Relaxed point defects in ReCoP (Pnma)

Each is one defect in a periodic cell, named by the atoms that it adds and removes. Nearby atoms may have rearranged, and its site needn't be the most stable one. Unless it was free, the lattice is the bulk crystal's, which may come from another functional.

One interstitial H atom (Co16HP16Re16, net moment 15.5 μB), relaxed in r2SCAN with the lattice free:
49
Lattice="-5.6398 0.0053 6.6225 -5.6463 -7.5481 -0.0112 22.591 15.092 0.0376" pbc="T T T"
Co -3.61 -4.713 0.438
Co 2.042 -0.945 0.432
Co 7.692 2.826 0.449
Co 13.326 6.607 0.47
P 4.168 2.804 0.8
P 9.831 6.607 0.795
P 15.48 10.377 0.805
P 21.091 14.212 0.853
Re -5.491 -6.591 1.082
Re 0.172 -2.833 1.078
Re 5.797 0.938 1.105
Re 11.444 4.719 1.121
Re -2.667 -2.822 2.172
Re 2.971 0.945 2.188
Re 8.608 4.719 2.169
Re 14.265 8.496 2.214
P -4.288 -4.701 2.491
P 1.359 -0.936 2.491
P 7.003 2.828 2.504
P 12.65 6.598 2.526
Co -0.776 -0.934 2.837
Co 4.869 2.831 2.84
Co 10.507 6.602 2.852
Co 16.16 10.382 2.859
Co -4.881 -2.821 3.782
Co 0.777 0.954 3.761
Co 6.426 4.722 3.764
Co 12.068 8.489 3.787
P -1.364 0.952 4.093
P 4.291 4.722 4.087
P 9.925 8.495 4.109
P 15.552 12.26 4.075
Re -2.972 -0.941 4.4
Re 2.675 2.839 4.406
Re 8.313 6.606 4.417
Re 13.96 10.379 4.424
Re -0.166 2.804 5.507
Re 5.505 6.613 5.509
Re 11.151 10.381 5.518
Re 16.757 14.201 5.55
P -9.819 -6.588 5.796
P -4.1 -2.839 5.793
P 1.463 0.946 5.815
P 7.079 4.724 5.821
H -6.128 -2.636 6.041
Co -2.043 0.939 6.144
Co 3.647 4.722 6.148
Co 9.244 8.511 6.161
Co 14.852 12.262 6.154
